Relaxed surfaces of GaInAs2 (I-42d)

Miller indices refer to the conventional cell with roughly a = 5.9 Å, c = 11.7 Å. A slab's termination, or an adsorbate's site, needn't be the most stable one. Unless it was free, the lattice is the bulk crystal's, which may come from another functional.

A (110) slab (12 As, 6 Ga and 6 In atoms), relaxed in r2SCAN+rVV10:
24
Lattice="7.1567 0 0 -2.3338 6.7655 0 0 0 24.9395" pbc="T T F"
As -1.255 5.857 6.915
As 3.58 2.71 7.118
In 3.314 0.172 7.72
Ga 5.747 3.603 7.752
In -2.25 6.69 9.233
As 0.159 2.556 9.266
Ga 2.507 3.317 9.252
As 2.466 5.764 9.512
As 3.597 2.396 11.285
In -1.1 3.321 11.473
As -1.016 5.956 11.473
Ga 1.327 6.709 11.493
Ga -2.251 6.709 13.446
In 2.478 3.321 13.466
As 2.562 5.956 13.466
As 0.019 2.396 13.655
As -1.112 5.764 15.427
As 3.737 2.556 15.674
Ga -1.071 3.317 15.688
In 1.329 6.69 15.707
In 6.892 0.172 17.219
Ga 2.169 3.603 17.187
As 0.002 2.71 17.821
As 2.324 5.857 18.025

A (102) slab (20 As, 10 Ga and 10 In atoms), relaxed in r2SCAN+rVV10:
40
Lattice="5.875 0 0 0 16.5501 0 0 0 22.8276" pbc="T T F"
As 1.442 4.324 6.929
As 1.234 0.004 7.03
As 1.554 8.291 7.026
As 1.343 12.251 7.138
In 2.623 2.115 7.66
In 2.629 14.45 7.695
Ga 2.631 6.256 7.753
Ga 2.637 10.316 7.788
In 0.16 4.151 9.258
In 0.139 8.28 9.274
As 4.523 10.444 9.284
Ga 0.13 12.408 9.278
As 4.678 14.482 9.305
Ga 0.16 16.547 9.252
As 4.558 1.968 9.403
As 4.399 6.21 9.398
As 1.554 0.101 11.304
Ga 3.064 2.057 11.366
As 1.715 4.121 11.414
As 1.395 12.396 11.414
In 3.037 14.47 11.375
Ga 3.064 6.185 11.462
As 1.554 8.14 11.524
In 3.037 10.322 11.452
As 4.399 2.031 13.43
As 4.558 6.274 13.424
As 4.678 10.31 13.522
As 4.523 14.347 13.543
In 0.16 4.09 13.57
Ga 0.16 8.245 13.576
Ga 0.13 12.384 13.55
In 0.139 16.512 13.554
Ga 2.637 14.475 15.04
Ga 2.631 1.986 15.075
In 2.629 10.341 15.133
In 2.623 6.126 15.168
As 1.343 12.541 15.69
As 1.234 8.238 15.798
As 1.554 16.501 15.801
As 1.442 3.918 15.898

A (001) slab (12 As, 6 Ga and 6 In atoms), relaxed in r2SCAN+rVV10 with the first 14 atoms held:
24
Lattice="5.875 0 0 0 5.875 0 0 0 31.8226" pbc="T T F"
As 4.406 1.62 11.541
As 1.469 4.255 11.541
In 0 0 12.998
Ga 2.938 2.938 12.998
As 1.62 1.469 14.454
As 4.255 4.406 14.454
Ga 2.938 0 15.911
In 0 2.938 15.911
As 4.406 1.318 17.368
As 1.469 4.557 17.368
Ga 0 0 18.825
In 2.938 2.938 18.825
As 1.318 1.469 20.282
As 4.557 4.406 20.282
Ga 0 0 8.401
As 1.524 1.703 8.488
As 4.351 4.172 8.488
In 2.938 0 10.058
Ga 0 2.938 10.069
In 2.938 0 21.766
Ga 0 2.938 21.766
As 4.211 1.841 23.315
As 1.664 4.034 23.315
In 0 0 23.551

A (211) slab (16 As, 8 Ga and 8 In atoms), relaxed in r2SCAN+rVV10 with the first 12 atoms held:
32
Lattice="7.1567 0 0 -0.0777 10.9656 0 0 0 24.3379" pbc="T T F"
In 7.079 9.392 10.374
As 4.625 10.295 10.628
Ga 5.912 5.474 11.015
As 3.582 6.217 11.203
Ga 4.745 1.557 11.655
As 2.415 2.218 12.042
In 3.501 8.605 12.296
As 1.047 9.428 12.748
In 2.334 4.687 12.937
As 7.036 5.591 13.191
Ga 1.167 0.77 13.578
As 5.994 1.512 13.766
As 3.198 7.891 7.366
In 5.386 6.548 7.71
As 2.007 4.003 7.824
In 4.554 3.896 8.114
As 0.971 10.889 8.469
Ga 3.049 9.794 8.816
Ga 2.321 6.181 8.982
As 0.047 6.939 9.532
In 1.271 2.262 9.638
As 5.931 3.108 10.203
Ga -0.006 7.754 14.309
As 4.72 8.523 14.711
In 6.168 3.894 14.918
In 4.262 0.116 15.152
As 3.699 4.661 15.235
Ga 3.121 6.94 15.653
As 1.919 0.862 15.994
Ga 2.003 3.292 16.194
As 0.918 7.131 16.574
As 0.293 4.743 17.093
